Relaxed structures from a DFT study of SiBr3N(CH3)2 adsorbed on Si-terminated Mo5Si3(110)

They can include metastable forms and reference structures, such as a clean host or a free molecule. Learned potentials proposed many of the starting structures, and made any amorphous part.

A slab (Br3C2H6Mo30NSi25), relaxed in rev-vdW-DF2 with the first 21 atoms held:
67
Lattice="10.0396 0 0 -0.743 10.012 0 0 0 25" pbc="T T F"
Si 9.141 0.834 6
Si 7.344 2.503 6
Si 5.547 4.172 6
Si 3.75 5.84 6
Si 1.953 7.509 6
Si 0.156 9.178 6
Mo 6.842 0.161 7.01
Mo 1.4 1.508 7.01
Mo 3.248 3.498 7.01
Mo 7.846 4.845 7.01
Mo -0.346 6.835 7.01
Mo 4.251 8.183 7.01
Si 4.121 0.834 7.129
Si 0.527 4.172 7.129
Si 6.973 7.509 7.129
Mo 8.93 2.409 8.058
Mo 5.758 2.597 8.058
Mo 5.335 5.746 8.058
Mo 2.164 5.935 8.058
Mo 1.741 9.083 8.058
Mo 8.61 9.272 8.058
Mo 5.006 0.016 9.421
Si 0.779 0.836 9.373
Si 7.464 0.837 9.377
Mo 3.24 1.657 9.438
Mo 1.411 3.355 9.44
Si 3.863 4.161 9.398
Si 7.222 4.17 9.375
Mo -0.355 4.995 9.422
Mo 7.855 6.691 9.431
Si 0.282 7.506 9.379
Si 3.624 7.509 9.373
Mo 6.091 8.329 9.431
Mo 8.945 2.426 10.723
Mo 5.734 2.598 10.735
Mo 5.354 5.764 10.707
Mo 2.165 5.912 10.737
Mo 1.758 9.097 10.727
Mo 8.59 9.25 10.72
Mo 6.845 0.163 11.73
Mo 1.384 1.489 11.724
Mo 7.86 4.858 11.727
Mo -0.34 6.84 11.737
Mo 4.264 8.21 11.719
Si 4.134 0.826 11.809
Si 0.504 4.196 11.811
Mo 3.248 3.502 11.866
Si 6.975 7.51 11.853
Si 7.347 2.507 12.742
Si 3.795 5.894 12.747
Si 9.139 0.83 12.759
Si 5.582 4.208 12.761
Si 1.959 7.509 12.758
Si 0.153 9.178 12.762
Br 2.383 3.044 14.552
Br 4.936 0.636 15.512
H 7.225 4.296 15.713
H 5.357 5.884 15.684
Si 4.05 2.58 16.072
H 6.931 2.585 16.104
N 5.21 3.819 16.078
H 3.713 5.325 16.073
C 6.633 3.613 16.345
C 4.776 5.197 16.323
H 6.871 3.815 17.405
H 4.925 5.48 17.38
Br 2.921 2.391 17.997

A slab (Br3C2H6Mo30NSi25), relaxed in rev-vdW-DF2 with the first 21 atoms held:
67
Lattice="10.0396 0 0 -0.743 10.012 0 0 0 25" pbc="T T F"
Si 9.141 0.834 6
Si 7.344 2.503 6
Si 5.547 4.172 6
Si 3.75 5.84 6
Si 1.953 7.509 6
Si 0.156 9.178 6
Mo 6.842 0.161 7.01
Mo 1.4 1.508 7.01
Mo 3.248 3.498 7.01
Mo 7.846 4.845 7.01
Mo -0.346 6.835 7.01
Mo 4.251 8.183 7.01
Si 4.121 0.834 7.129
Si 0.527 4.172 7.129
Si 6.973 7.509 7.129
Mo 8.93 2.409 8.058
Mo 5.758 2.597 8.058
Mo 5.335 5.746 8.058
Mo 2.164 5.935 8.058
Mo 1.741 9.083 8.058
Mo 8.61 9.272 8.058
Mo 5.002 0.014 9.432
Si 0.778 0.838 9.38
Si 7.464 0.834 9.378
Mo 3.241 1.652 9.433
Mo 1.408 3.354 9.431
Si 3.87 4.172 9.376
Si 7.222 4.172 9.377
Mo -0.355 4.99 9.43
Mo 7.852 6.691 9.433
Si 0.279 7.507 9.377
Si 3.627 7.509 9.379
Mo 6.09 8.326 9.433
Mo 8.947 2.425 10.727
Mo 5.74 2.58 10.721
Mo 5.352 5.764 10.725
Mo 2.146 5.919 10.727
Mo 1.757 9.1 10.727
Mo 8.588 9.253 10.713
Mo 6.842 0.155 11.739
Mo 1.404 1.512 11.746
Mo 3.248 3.495 11.729
Mo 7.846 4.852 11.735
Mo -0.353 6.824 11.731
Mo 4.252 8.183 11.741
Si 4.127 0.829 11.845
Si 0.528 4.17 11.841
Si 6.97 7.509 11.854
Si 7.337 2.502 12.743
Si 0.142 9.167 12.736
Si 9.141 0.831 12.755
Si 5.546 4.171 12.757
Si 3.748 5.838 12.756
Si 1.948 7.508 12.762
Br 2.308 1.727 15.429
Br -0.295 4.223 15.507
H 8.183 9.052 15.545
H 7.187 0.721 15.625
H -0.173 9.475 15.949
N 9.226 1.07 16
H 7.573 2.397 16.086
C 8.816 9.669 16.204
C 7.814 1.345 16.285
Si 0.357 2.275 16.349
H 8.64 9.357 17.25
H 7.56 1.112 17.335
Br 0.683 2.537 18.547

A slab (Br3C2H6Mo30NSi25), relaxed in rev-vdW-DF2 with the first 21 atoms held:
67
Lattice="10.0396 0 0 -0.743 10.012 0 0 0 25" pbc="T T F"
Si 9.141 0.834 6
Si 7.344 2.503 6
Si 5.547 4.172 6
Si 3.75 5.84 6
Si 1.953 7.509 6
Si 0.156 9.178 6
Mo 6.842 0.161 7.01
Mo 1.4 1.508 7.01
Mo 3.248 3.498 7.01
Mo 7.846 4.845 7.01
Mo -0.346 6.835 7.01
Mo 4.251 8.183 7.01
Si 4.121 0.834 7.129
Si 0.527 4.172 7.129
Si 6.973 7.509 7.129
Mo 8.93 2.409 8.058
Mo 5.758 2.597 8.058
Mo 5.335 5.746 8.058
Mo 2.164 5.935 8.058
Mo 1.741 9.083 8.058
Mo 8.61 9.272 8.058
Mo 5.004 0.011 9.421
Si 0.786 0.844 9.398
Si 7.466 0.836 9.375
Mo 3.237 1.651 9.44
Mo 1.409 3.349 9.438
Si 3.87 4.17 9.373
Si 7.224 4.169 9.377
Mo -0.358 4.99 9.421
Mo 7.854 6.69 9.431
Si 0.282 7.509 9.373
Si 3.623 7.512 9.379
Mo 6.09 8.327 9.431
Mo 8.954 2.408 10.735
Mo 5.742 2.58 10.723
Mo 5.355 5.768 10.72
Mo 2.148 5.921 10.727
Mo 1.741 9.106 10.737
Mo 8.591 9.255 10.708
Mo 6.828 0.149 11.727
Mo 3.265 3.517 11.724
Mo 7.843 4.843 11.73
Mo -0.358 6.809 11.719
Mo 4.246 8.178 11.736
Si 4.145 0.81 11.81
Si 0.515 4.18 11.809
Mo 1.4 1.504 11.866
Si 6.97 7.508 11.853
Si 7.341 2.5 12.742
Si 0.111 9.124 12.748
Si 9.106 0.797 12.762
Si 5.549 4.177 12.759
Si 3.753 5.841 12.763
Si 1.947 7.509 12.758
Br 2.272 1.965 14.546
Br -0.278 4.376 15.51
H 7.48 0.712 15.724
H 8.611 9.142 15.699
N 9.493 1.195 16.092
Si 0.612 2.435 16.074
H 7.77 2.426 16.106
H 0.211 9.705 16.096
C 9.186 9.831 16.34
C 8.069 1.4 16.354
H 7.828 1.202 17.414
H 9.032 9.548 17.397
Br 1.753 2.632 17.99

A slab (Br3C2H6Mo30NSi25), relaxed in rev-vdW-DF2 with the first 21 atoms held:
67
Lattice="10.0396 0 0 -0.743 10.012 0 0 0 25" pbc="T T F"
Si 9.141 0.834 6
Si 7.344 2.503 6
Si 5.547 4.172 6
Si 3.75 5.84 6
Si 1.953 7.509 6
Si 0.156 9.178 6
Mo 6.842 0.161 7.01
Mo 1.4 1.508 7.01
Mo 3.248 3.498 7.01
Mo 7.846 4.845 7.01
Mo -0.346 6.835 7.01
Mo 4.251 8.183 7.01
Si 4.121 0.834 7.129
Si 0.527 4.172 7.129
Si 6.973 7.509 7.129
Mo 8.93 2.409 8.058
Mo 5.758 2.597 8.058
Mo 5.335 5.746 8.058
Mo 2.164 5.935 8.058
Mo 1.741 9.083 8.058
Mo 8.61 9.272 8.058
Mo 5.002 0.017 9.433
Si 0.775 0.835 9.379
Si 7.469 0.831 9.376
Mo 3.238 1.651 9.432
Mo 1.407 3.352 9.433
Si 3.874 4.167 9.378
Si 7.22 4.173 9.377
Mo -0.354 4.988 9.433
Mo 7.853 6.69 9.43
Si 0.278 7.508 9.377
Si 3.629 7.513 9.379
Mo 6.092 8.327 9.431
Mo 8.947 2.426 10.725
Mo 5.742 2.577 10.721
Mo 5.35 5.764 10.727
Mo 2.146 5.911 10.713
Mo 1.757 9.1 10.727
Mo 8.595 9.253 10.727
Mo 6.839 0.159 11.73
Mo 1.401 1.509 11.741
Mo 3.242 3.497 11.739
Mo 7.852 4.846 11.735
Mo -0.357 6.828 11.732
Mo 4.255 8.186 11.745
Si 4.116 0.839 11.846
Si 6.97 7.509 11.842
Si 0.527 4.169 11.854
Si 5.546 4.164 12.741
Si 1.944 7.495 12.735
Si 9.138 0.832 12.756
Si 7.343 2.502 12.757
Si 3.747 5.84 12.754
Si 0.155 9.173 12.762
H 1.936 5.454 15.518
Br 7.041 6.67 15.514
Br 4.355 9.077 15.47
H 3.745 3.848 15.591
H 2.227 7.161 15.943
N 3.936 5.904 15.987
H 5.384 4.356 16.066
C 2.5 6.126 16.187
C 4.315 4.514 16.26
Si 5.046 7.158 16.359
H 2.197 5.914 17.229
H 4.096 4.233 17.307
Br 5.276 7.465 18.564

A slab (Br3C2H6Mo30NSi25), relaxed in rev-vdW-DF2 with the first 21 atoms held:
67
Lattice="10.0396 0 0 -0.743 10.012 0 0 0 25" pbc="T T F"
Si 9.141 0.834 6
Si 7.344 2.503 6
Si 5.547 4.172 6
Si 3.75 5.84 6
Si 1.953 7.509 6
Si 0.156 9.178 6
Mo 6.842 0.161 7.01
Mo 1.4 1.508 7.01
Mo 3.248 3.498 7.01
Mo 7.846 4.845 7.01
Mo -0.346 6.835 7.01
Mo 4.251 8.183 7.01
Si 4.121 0.834 7.129
Si 0.527 4.172 7.129
Si 6.973 7.509 7.129
Mo 8.93 2.409 8.058
Mo 5.758 2.597 8.058
Mo 5.335 5.746 8.058
Mo 2.164 5.935 8.058
Mo 1.741 9.083 8.058
Mo 8.61 9.272 8.058
Mo 5.004 0.016 9.431
Si 0.773 0.835 9.373
Si 7.471 0.832 9.379
Mo 3.24 1.654 9.431
Mo 1.412 3.353 9.421
Si 3.87 4.175 9.377
Si 7.224 4.173 9.372
Mo -0.355 4.995 9.438
Mo 7.857 6.692 9.44
Si 0.268 7.499 9.398
Si 3.628 7.507 9.375
Mo 6.09 8.332 9.422
Mo 8.947 2.422 10.727
Mo 5.739 2.576 10.721
Mo 5.351 5.763 10.723
Mo 2.139 5.935 10.735
Mo 1.76 9.101 10.707
Mo 8.61 9.25 10.737
Mo 6.848 0.165 11.737
Mo 1.413 1.535 11.719
Mo 3.251 3.501 11.73
Mo 7.83 4.827 11.724
Mo 4.266 8.195 11.727
Si 0.539 4.164 11.809
Si 6.949 7.533 11.81
Si 4.124 0.835 11.853
Mo -0.346 6.839 11.865
Si 3.753 5.844 12.742
Si 0.201 9.231 12.747
Si 9.148 0.834 12.758
Si 7.342 2.503 12.763
Si 5.545 4.168 12.759
Si 1.987 7.546 12.761
Br 8.826 6.38 14.554
Br 1.32 3.95 15.51
H 3.642 7.588 15.721
H 1.792 9.194 15.687
Si 0.45 5.9 16.071
H 3.329 5.879 16.108
N 1.621 7.13 16.073
H 0.139 8.651 16.057
C 3.041 6.91 16.348
C 1.198 8.511 16.317
H 3.274 7.109 17.41
H 1.34 8.79 17.377
Br 9.367 5.722 18
